Relaxed structures: VPt2Pd6

One point defect at a time was put into VPt2Pd6: Pd vacancy (next to 8 Pd, 2 Pt and 2 V); V-on-Pd antisite (next to 8 Pd, 3 Pt and 1 V); Pt vacancy. The perfect cell has 27 atoms. Its lattice was held, and the atoms relaxed.

A neutral Pd vacancy (next to 8 Pd, 2 Pt and 2 V) in VPt2Pd6 (Fmmm), 27-atom cell, relaxed in r2SCAN:
{"group": "Fmm2", "cell": {"a": 11.601, "b": 11.718, "c": 11.678}, "sites": [["Pd", "4a", 0, 0, 0.0005], ["Pd", "8c", 0, 0.1622, 0.4976], ["Pd", "8c", 0, 0.1696, 0.1704], ["Pd", "8d", 0.1646, 0, 0.1709], ["Pd", "8d", 0.1667, 0, 0.4966], ["Pd", "16e", 0.1639, 0.1583, 0.6695], ["Pd", "16e", 0.1657, 0.1658, 0.9974], ["Pt", "8c", 0, 0.1467, 0.828], ["Pt", "16e", 0.1662, 0.1615, 0.333], ["V", "4a", 0, 0, 0.336], ["V", "8d", 0.1682, 0, 0.8336]]}

A neutral Pd vacancy (next to 8 Pd, 2 Pt and 2 V) in VPt2Pd6 (Fmmm), 27-atom cell, relaxed in PBEsol:
{"group": "Fmm2", "cell": {"a": 11.528, "b": 11.628, "c": 11.592}, "sites": [["Pd", "4a", 0, 0, 0.9997], ["Pd", "8c", 0, 0.1627, 0.4979], ["Pd", "8c", 0, 0.1691, 0.17], ["Pd", "8d", 0.1652, 0, 0.1708], ["Pd", "8d", 0.1663, 0, 0.4965], ["Pd", "16e", 0.1639, 0.1589, 0.6693], ["Pd", "16e", 0.1659, 0.1657, 0.9978], ["Pt", "8c", 0, 0.1488, 0.8285], ["Pt", "16e", 0.1661, 0.1622, 0.333], ["V", "4a", 0, 0, 0.3354], ["V", "8d", 0.1681, 0, 0.8338]]}

A neutral V-on-Pd antisite (next to 8 Pd, 3 Pt and 1 V) in VPt2Pd6 (Fmmm), 27-atom cell, relaxed in r2SCAN:
27
Lattice="-5.8007 0 5.8391 5.8007 0 5.8391 -5.8007 5.8591 0" pbc="T T T"
Pt -1.841 1.887 0.034
Pd -1.861 0.024 1.929
Pd 1.861 0.024 1.929
Pd -3.852 0.007 3.94
Pd 0 0.019 3.919
Pd 3.852 0.007 3.94
Pd -1.928 1.942 3.916
Pd 1.928 1.942 3.916
Pd -7.725 3.928 3.93
Pd -3.876 3.928 3.93
Pd 0 3.883 3.882
Pt 0 1.852 5.836
Pt -9.664 4 5.839
Pt -1.937 4 5.839
V 0 5.841 5.832
V -7.735 5.855 5.835
V -3.866 5.855 5.835
Pt -3.96 1.887 5.873
Pt -5.801 3.974 5.866
Pd -1.945 1.913 7.732
Pd 1.945 1.913 7.732
V -5.801 1.995 7.708
Pd 0 3.907 7.746
Pd -7.739 3.908 7.773
Pd -3.863 3.908 7.773
Pd -5.801 5.852 7.752
Pd 0 1.919 9.741

A neutral V-on-Pd antisite (next to 8 Pd, 3 Pt and 1 V) in VPt2Pd6 (Fmmm), 27-atom cell, relaxed in PBEsol:
27
Lattice="-5.7638 0 5.7958 5.7638 0 5.7958 -5.7638 5.8141 0" pbc="T T T"
Pt -1.834 1.876 0.031
Pd -1.848 0.022 1.91
Pd 1.848 0.022 1.91
Pd -3.826 0.005 3.908
Pd 0 0.018 3.892
Pd 3.826 0.005 3.908
Pd -1.915 1.928 3.882
Pd 1.915 1.928 3.882
Pd -7.675 3.895 3.897
Pd -3.853 3.895 3.897
Pd 0 3.858 3.855
V -1.927 0 5.797
V 1.927 0 5.797
Pt 0 1.848 5.794
Pt -3.929 1.876 5.827
Pt -5.764 3.936 5.82
Pt -9.601 3.957 5.795
Pt -1.926 3.957 5.795
V 0 5.784 5.771
Pd -1.933 1.901 7.68
Pd 1.933 1.901 7.68
V -5.764 1.993 7.688
Pd -7.689 3.88 7.715
Pd -3.839 3.88 7.715
Pd 0 3.876 7.691
Pd -5.764 5.809 7.692
Pd 0 1.905 9.668

A neutral Pt vacancy in VPt2Pd6 (Fmmm), 27-atom cell, relaxed in r2SCAN:
{"group": "Fmm2", "cell": {"a": 11.601, "b": 11.678, "c": 11.718}, "sites": [["Pd", "8c", 0, 0.1487, 0.8279], ["Pd", "8c", 0, 0.1608, 0.4983], ["Pd", "8c", 0, 0.1704, 0.1683], ["Pd", "16e", 0.1633, 0.1542, 0.6691], ["Pd", "16e", 0.1649, 0.1674, 0.3321], ["Pd", "16e", 0.166, 0.165, 0.999], ["Pt", "4a", 0, 0, 0.9976], ["Pt", "8d", 0.1636, 0, 0.1755], ["Pt", "8d", 0.1673, 0, 0.4904], ["V", "4a", 0, 0, 0.3345], ["V", "8d", 0.1732, 0, 0.8364]]}

A neutral Pt vacancy in VPt2Pd6 (Fmmm), 27-atom cell, relaxed in PBEsol:
{"group": "Fmm2", "cell": {"a": 11.528, "b": 11.592, "c": 11.628}, "sites": [["Pd", "8c", 0, 0.1509, 0.8283], ["Pd", "8c", 0, 0.1614, 0.4985], ["Pd", "8c", 0, 0.1694, 0.1684], ["Pd", "16e", 0.1633, 0.1558, 0.6688], ["Pd", "16e", 0.1652, 0.1667, 0.3322], ["Pd", "16e", 0.1661, 0.1651, 0.999], ["Pt", "4a", 0, 0, 0.9969], ["Pt", "8d", 0.1647, 0, 0.1743], ["Pt", "8d", 0.1668, 0, 0.4918], ["V", "4a", 0, 0, 0.3343], ["V", "8d", 0.1721, 0, 0.8362]]}
